Relaxed crystal structures

Pr2Ti3O8Cl2 (Pbcn), relaxed in r2SCAN:
{"group": "Pbcn", "cell": {"a": 14.832, "b": 11.682, "c": 5.051}, "sites": [["Pr", "8d", 0.1613, 0.1377, 0.0218], ["Ti", "4c", 0, 0.5906, 0.25], ["Ti", "8d", 0.1625, 0.4237, 0.1283], ["O", "8d", 0.0766, 0.4552, 0.4377], ["O", "8d", 0.081, 0.3198, 0.9252], ["O", "8d", 0.2202, 0.3, 0.2482], ["O", "8d", 0.237, 0.4693, 0.8291], ["Cl", "8d", 0.0748, 0.1039, 0.5169]]}

PtTi2O6 (P42/mnm), relaxed in r2SCAN:
{"group": "P4_2/mnm", "cell": {"a": 4.593, "c": 9.052}, "sites": [["Pt", "2a", 0, 0, 0], ["Ti", "4e", 0, 0, 0.3333], ["O", "4f", 0.3072, 0.3072, 0], ["O", "8j", 0.3042, 0.3042, 0.3285]]}

PtTi4O10 (I41/a), relaxed in r2SCAN:
{"group": "I4_1/a", "origin": 1, "cell": {"a": 8.556, "c": 9.494}, "sites": [["Pt", "4a", 0, 0, 0], ["Ti", "16f", 0.4004, 0.2032, -0.002], ["O", "8e", 0, 0, 0.2105], ["O", "16f", 0.2037, 0.1045, 0.0381], ["O", "16f", 0.1964, 0.0991, 0.4561]]}

PtTi5O12 (P21212), relaxed in r2SCAN:
{"group": "P2_12_12", "cell": {"a": 14.856, "b": 4.527, "c": 5.531}, "sites": [["Pt", "2a", 0, 0, 0.8937], ["Ti", "2b", 0, 0.5, 0.4008], ["Ti", "4c", 0.168, -0.0061, 0.573], ["Ti", "4c", 0.3329, -0.0096, 0.9274], ["O", "4c", 0.0584, 0.2691, 0.1382], ["O", "4c", 0.3858, 0.2689, 0.1325], ["O", "4c", 0.7234, 0.2724, 0.1344], ["O", "4c", 0.0583, 0.234, 0.6324], ["O", "4c", 0.3898, 0.2249, 0.6314], ["O", "4c", 0.724, 0.2326, 0.6314]]}

PtTi9O20 (I-4), relaxed in r2SCAN:
{"group": "I-4", "cell": {"a": 8.508, "c": 9.528}, "sites": [["Pt", "2a", 0, 0, 0], ["Ti", "2c", 0, 0.5, 0.25], ["Ti", "8g", 0.4003, 0.1999, -0.0037], ["Ti", "8g", 0.2037, 0.0999, 0.2512], ["O", "4e", 0, 0, 0.2097], ["O", "4f", 0, 0.5, 0.4568], ["O", "8g", 0.2046, 0.1039, 0.0386], ["O", "8g", 0.198, 0.098, 0.4558], ["O", "8g", 0.3989, 0.1982, 0.208], ["O", "8g", 0.3993, 0.1997, 0.7911]]}

PtTi11O24 (Cm), relaxed in r2SCAN:
{"group": "Cm", "cell": {"a": 12.193, "b": 11.294, "c": 6.556, "beta": 106.81}, "sites": [["Pt", "2a", 0.1075, 0, 0.6872], ["Ti", "4b", 0.0987, 0.3362, 0.7084], ["Ti", "2a", 0.8952, 0, 0.2916], ["Ti", "4b", 0.8989, 0.3327, 0.2894], ["Ti", "2a", 0.1975, 0, 0.2692], ["Ti", "4b", 0.1945, 0.3326, 0.2823], ["Ti", "2a", 0.8088, 0, 0.7199], ["Ti", "4b", 0.805, 0.3281, 0.7172], ["O", "2a", 0.1415, 0, -0.0012], ["O", "4b", 0.1335, 0.3337, 0.004], ["O", "2a", 0.8689, 0, 1.0004], ["O", "4b", 0.8652, 0.3291, 0.996], ["O", "2a", 0.2687, 0, 0.6659], ["O", "4b", 0.2635, 0.3346, 0.6534], ["O", "2a", 0.7374, 0, 0.3446], ["O", "4b", 0.7361, 0.3331, 0.344], ["O", "2a", 0.0602, 0, 0.3692], ["O", "4b", 0.0576, 0.3368, 0.3681], ["O", "2a", 0.9385, 0, 0.6299], ["O", "4b", 0.94, 0.3342, 0.629], ["O", "2a", 0.3632, 0, 0.2918], ["O", "4b", 0.3622, 0.3333, 0.2967], ["O", "2a", 0.6377, 0, 0.7057], ["O", "4b", 0.6354, 0.3268, 0.6921]]}

PdTi9O20 (I-4), relaxed in r2SCAN:
{"group": "I-4", "cell": {"a": 8.498, "c": 9.521}, "sites": [["Pd", "2a", 0, 0, 0], ["Ti", "2c", 0, 0.5, 0.25], ["Ti", "8g", 0.4014, 0.2008, -0.0037], ["Ti", "8g", 0.2032, 0.0997, 0.2491], ["O", "4e", 0, 0, 0.2083], ["O", "4f", 0, 0.5, 0.4569], ["O", "8g", 0.2041, 0.1036, 0.0398], ["O", "8g", 0.1979, 0.098, 0.4561], ["O", "8g", 0.3992, 0.1985, 0.2078], ["O", "8g", 0.3995, 0.2, 0.7911]]}

Ti8IrTaO20 (I-4), relaxed in r2SCAN:
{"group": "I-4", "cell": {"a": 8.57, "c": 9.497}, "sites": [["Ir", "2a", 0, 0, 0], ["Ta", "2c", 0, 0.5, 0.25], ["Ti", "8g", 0.3933, 0.2021, 0.0023], ["Ti", "8g", 0.2001, 0.0938, 0.2516], ["O", "4e", 0, 0, 0.2145], ["O", "4f", 0, 0.5, 0.4601], ["O", "8g", 0.2049, 0.106, 0.0364], ["O", "8g", 0.1977, 0.098, 0.4549], ["O", "8g", 0.3983, 0.1995, 0.2107], ["O", "8g", 0.3999, 0.2008, 0.7909]]}

PtTi9O20 (Cmmm), relaxed in r2SCAN:
{"group": "Cmmm", "cell": {"a": 6.491, "b": 6.514, "c": 14.847}, "sites": [["Pt", "2a", 0, 0, 0], ["Ti", "4k", 0, 0, 0.2021], ["Ti", "4k", 0, 0, 0.4007], ["Ti", "4l", 0, 0.5, 0.1017], ["Ti", "4l", 0, 0.5, 0.3008], ["Ti", "2c", 0.5, 0, 0.5], ["O", "4g", 0.3073, 0, 0], ["O", "8o", 0.3055, 0, 0.2014], ["O", "8o", 0.3047, 0, 0.4005], ["O", "8n", 0, 0.1973, 0.1039], ["O", "8n", 0, 0.1953, 0.3012], ["O", "4j", 0, 0.1954, 0.5]]}

PtTi9O20 (P21212), relaxed in r2SCAN:
{"group": "P2_12_12", "cell": {"a": 24.646, "b": 4.535, "c": 5.523}, "sites": [["Pt", "2a", 0, 0, 0.8937], ["Ti", "2b", 0, 0.5, 0.4028], ["Ti", "4c", 0.1017, 0.9943, 0.5717], ["Ti", "4c", 0.2, -0.0044, 0.9275], ["Ti", "4c", 0.2992, -0.003, 0.5765], ["Ti", "4c", 0.3998, 0.9917, 0.9259], ["O", "4c", 0.0351, 0.2694, 0.1382], ["O", "4c", 0.234, 0.2679, 0.1322], ["O", "4c", 0.4312, 0.2691, 0.1321], ["O", "4c", 0.6347, 0.2732, 0.1331], ["O", "4c", 0.8331, 0.2735, 0.1329], ["O", "4c", 0.0352, 0.2337, 0.6325], ["O", "4c", 0.2339, 0.2262, 0.6312], ["O", "4c", 0.4336, 0.2247, 0.6319], ["O", "4c", 0.6347, 0.2321, 0.6315], ["O", "4c", 0.8336, 0.2324, 0.6317]]}
